Relaxed structures: P6/mmm NbB2(10-11) on Fm-3m Cu(100)

6 cells of NbB2(10-11) on 12 of Cu(100), with [1-210] along [01-5]; the film is strained by +0.9% and −4.5% in the plane and +0.8% along its normal. The learned potential PET-MAD placed the film on the substrate, for up to three pairs of terminations. DFT then relaxed up to 6 Å on each side of the interface, with the rest of the substrate held and the rest of the film rigid, and the same atoms of each slab alone.

The interface (72 B, 84 Cu and 36 Nb atoms), relaxed in r2SCAN+rVV10:
192
Lattice="5.0479 7.5718 0 -5.0479 7.5718 0 0 0 38.4" pbc="T T F"
Cu 0 -0.001 7.428
Cu 0 2.523 7.428
Cu -2.524 5.047 7.428
Cu 0 5.047 7.428
Cu 2.524 5.047 7.428
Cu -2.524 7.57 7.428
Cu 0 7.571 7.428
Cu 2.524 7.571 7.428
Cu -2.524 10.094 7.428
Cu 0 10.095 7.428
Cu 2.524 10.095 7.428
Cu 0 12.618 7.428
Cu -1.263 3.784 9.146
Cu 1.261 3.784 9.146
Cu -3.787 6.308 9.146
Cu -1.263 6.308 9.146
Cu 1.261 6.308 9.146
Cu 3.785 6.308 9.146
Cu -3.787 8.832 9.146
Cu -1.263 8.832 9.146
Cu 1.261 8.832 9.146
Cu 3.785 8.832 9.146
Cu -1.263 11.356 9.146
Cu 1.261 11.356 9.146
Cu 0.001 0.001 10.923
Cu 0.001 2.525 10.923
Cu -2.523 5.049 10.923
Cu 0.001 5.049 10.923
Cu 2.525 5.049 10.923
Cu -2.523 7.573 10.923
Cu 0.001 7.573 10.923
Cu 2.525 7.573 10.923
Cu -2.523 10.097 10.923
Cu 0.001 10.097 10.923
Cu 2.525 10.097 10.923
Cu 0.001 12.62 10.923
Cu -1.262 3.786 12.677
Cu 1.262 3.786 12.677
Cu -3.786 6.31 12.677
Cu -1.262 6.31 12.677
Cu 1.262 6.31 12.677
Cu 3.786 6.31 12.677
Cu -3.786 8.834 12.677
Cu -1.262 8.834 12.677
Cu 1.262 8.834 12.677
Cu 3.786 8.834 12.677
Cu -1.262 11.358 12.677
Cu 1.262 11.358 12.677
Cu -0.016 2.534 14.423
Cu -0.019 5.047 14.449
Cu 2.519 5.046 14.433
Cu -2.52 7.57 14.436
Cu 0.007 7.555 14.447
Cu 5.027 7.555 14.428
Cu -2.502 10.104 14.448
Cu 2.513 10.089 14.442
Cu 0.036 12.632 14.438
Cu -2.499 5.046 14.463
Cu 2.488 7.56 14.458
Cu 0.029 10.097 14.459
Cu 3.754 8.819 16.148
Cu -3.852 8.85 16.146
Cu 1.258 3.79 16.152
Cu -3.755 6.346 16.184
Cu 3.726 6.285 16.198
Cu -1.235 8.8 16.152
Cu -1.16 11.431 16.183
Cu 1.352 11.359 16.249
Cu -1.252 3.727 16.262
Cu -1.251 6.307 16.279
Cu 1.198 6.258 16.254
Cu 1.239 8.812 16.289
Cu -2.446 10.143 17.697
Cu 4.856 7.585 17.886
Cu 0.021 4.814 17.998
Cu 2.348 7.403 18.023
Cu -2.69 7.733 17.969
Cu 2.667 9.907 18.032
Cu 0.013 10.194 17.982
Cu 0.19 12.761 17.962
Cu 2.586 4.957 18.094
Cu -2.403 5.132 18.102
Cu -0.178 7.662 18.147
Cu 0.21 2.354 18.233
B 4.01 8.749 19.725
B 0.657 3.724 19.827
B -1.851 7.447 19.834
B 1.462 12.498 19.835
B 2.354 6.22 19.855
B -0.203 9.989 19.974
Nb -1.633 3.561 20.295
Nb 0.053 6.061 20.321
Nb -4.158 7.313 20.283
Nb 1.703 8.608 20.314
Nb -2.475 9.842 20.286
Nb -0.804 12.36 20.328
B 1.961 4.623 20.421
B -2.268 5.872 20.431
B 3.636 7.165 20.424
B 0.254 2.114 20.45
B -0.574 8.386 20.457
B 1.11 10.923 20.469
B -3.892 9.003 21.939
B -1.371 5.225 21.959
B 0.31 7.747 21.974
B 2.004 10.275 21.966
B -2.216 11.526 21.964
B -0.524 14.057 21.954
Nb 0.541 3.774 22.311
Nb 2.226 6.306 22.311
Nb -1.984 7.574 22.321
Nb 3.909 8.826 22.284
Nb 1.386 12.625 22.324
Nb -0.301 10.102 22.352
B -4.287 7.408 22.647
B -2.606 9.928 22.65
B -1.762 3.624 22.657
B -0.08 6.143 22.662
B 1.602 8.672 22.661
B -0.925 12.459 22.661
B -0.857 2.954 24.047
B 0.825 5.48 24.052
B -3.386 6.744 24.054
B 2.508 8.004 24.05
B -1.705 9.264 24.057
B -0.019 11.792 24.058
Nb -1.482 5.316 24.429
Nb 0.201 7.837 24.433
Nb -4.008 9.098 24.422
Nb 1.885 10.365 24.436
Nb -2.326 11.621 24.425
Nb -0.641 14.149 24.424
B 0.421 3.894 24.766
B 2.104 6.418 24.766
B -2.103 7.68 24.766
B 3.787 8.942 24.766
B -0.42 10.204 24.766
B 1.263 12.728 24.766
B -0.37 0.703 26.164
B 1.312 3.227 26.164
B -2.894 4.489 26.164
B 2.995 5.751 26.164
B -1.212 7.013 26.164
B 0.471 9.537 26.164
Nb -1.001 3.065 26.513
Nb 0.682 5.588 26.513
Nb -3.525 6.85 26.513
Nb 2.364 8.113 26.513
Nb -1.842 9.374 26.513
Nb -0.16 11.898 26.513
B 0.899 1.64 26.87
B 2.581 4.164 26.87
B -1.625 5.426 26.87
B 4.264 6.687 26.87
B 0.058 7.949 26.87
B 1.74 10.473 26.87
B -0.73 4.743 28.268
B 0.953 7.267 28.268
B -3.254 8.529 28.268
B 2.636 9.791 28.268
B -1.571 11.052 28.268
B 0.112 13.576 28.268
Nb -0.513 0.794 28.604
Nb 1.169 3.318 28.604
Nb -3.037 4.58 28.604
Nb 2.852 5.842 28.604
Nb -1.355 7.104 28.604
Nb 0.328 9.628 28.604
B -1.12 3.142 28.967
B 0.562 5.666 28.967
B -3.644 6.928 28.967
B 2.245 8.19 28.967
B -1.962 9.452 28.967
B -0.279 11.976 28.967
B -0.251 2.489 30.598
Nb -0.872 4.835 30.617
B 1.431 5.013 30.598
B -2.775 6.275 30.598
Nb 0.81 7.359 30.617
B 3.114 7.537 30.598
Nb -3.396 8.62 30.617
B -1.093 8.799 30.598
Nb 2.493 9.882 30.617
Nb -1.714 11.144 30.617
B 0.59 11.323 30.598
Nb -0.031 13.668 30.617
B 1.088 3.389 31.024
B 2.771 5.913 31.024
B -1.436 7.174 31.024
B 4.454 8.437 31.024
B 0.247 9.698 31.024
B 1.93 12.222 31.024

The strained slab of P6/mmm NbB2(10-11) alone (72 B and 36 Nb atoms), relaxed in r2SCAN+rVV10:
108
Lattice="5.0479 7.5718 0 -5.0479 7.5718 0 0 0 25.6" pbc="T T F"
B 0.613 3.679 7.236
B 2.296 6.203 7.236
B -1.911 7.465 7.236
B 3.978 8.727 7.236
B -0.228 9.989 7.236
B 1.454 12.512 7.236
B 0.261 2.069 7.615
B 1.944 4.593 7.615
B -2.263 5.855 7.615
B 3.626 7.117 7.615
B -0.58 8.379 7.615
B 1.102 10.903 7.615
Nb -1.648 3.515 7.656
Nb 0.035 6.039 7.656
Nb -4.172 7.301 7.656
Nb 1.717 8.563 7.656
Nb -2.489 9.825 7.656
Nb -0.807 12.349 7.656
B -1.391 5.202 9.294
B 0.291 7.726 9.294
B -3.915 8.988 9.294
B 1.974 10.25 9.294
B -2.233 11.512 9.294
B -0.55 14.036 9.294
Nb 0.526 3.756 9.656
Nb 2.209 6.28 9.656
Nb -1.997 7.542 9.656
Nb 3.892 8.804 9.656
Nb -0.315 10.066 9.656
Nb 1.368 12.59 9.656
B -1.776 3.598 9.987
B -0.094 6.122 9.987
B -4.3 7.384 9.987
B 1.589 8.646 9.987
B -2.617 9.908 9.987
B -0.935 12.432 9.987
B -0.87 2.927 11.382
B 0.812 5.451 11.382
B -3.394 6.713 11.382
B 2.495 7.975 11.382
B -1.711 9.237 11.382
B -0.029 11.761 11.382
Nb -1.493 5.284 11.759
Nb 0.19 7.808 11.759
Nb -4.017 9.07 11.759
Nb 1.872 10.332 11.759
Nb -2.334 11.593 11.759
Nb -0.652 14.117 11.759
B 0.408 3.869 12.101
B 2.09 6.393 12.101
B -2.116 7.655 12.101
B 3.773 8.917 12.101
B -0.434 10.179 12.101
B 1.249 12.703 12.101
B -0.384 0.678 13.499
B 1.299 3.202 13.499
B -2.908 4.464 13.499
B 2.981 5.726 13.499
B -1.225 6.988 13.499
B 0.457 9.512 13.499
Nb -1.015 3.039 13.848
Nb 0.668 5.563 13.848
Nb -3.538 6.825 13.848
Nb 2.351 8.087 13.848
Nb -1.856 9.349 13.848
Nb -0.173 11.873 13.848
B 0.885 1.614 14.205
B 2.568 4.138 14.205
B -1.639 5.4 14.205
B 4.25 6.662 14.205
B 0.044 7.924 14.205
B 1.726 10.448 14.205
B -0.743 4.717 15.603
B 0.939 7.241 15.603
B -3.267 8.503 15.603
B 2.622 9.765 15.603
B -1.585 11.027 15.603
B 0.098 13.551 15.603
Nb 1.156 3.292 15.94
Nb 2.838 5.816 15.94
Nb -1.368 7.078 15.94
Nb 4.521 8.34 15.94
Nb 0.314 9.602 15.94
Nb 1.997 12.126 15.94
B -1.134 3.117 16.302
B 0.549 5.641 16.302
B -3.658 6.902 16.302
B 2.231 8.165 16.302
B -1.975 9.426 16.302
B -0.293 11.95 16.302
B -0.265 2.464 17.933
B 1.417 4.988 17.933
B -2.789 6.25 17.933
B 3.1 7.512 17.933
B -1.106 8.774 17.933
B 0.576 11.298 17.933
Nb -0.886 4.809 17.952
Nb 0.797 7.333 17.952
Nb -3.41 8.595 17.952
Nb 2.479 9.857 17.952
Nb -1.727 11.119 17.952
Nb -0.045 13.643 17.952
B 1.075 3.363 18.359
B 2.757 5.887 18.359
B -1.449 7.149 18.359
B 4.44 8.411 18.359
B 0.233 9.673 18.359
B 1.916 12.197 18.359
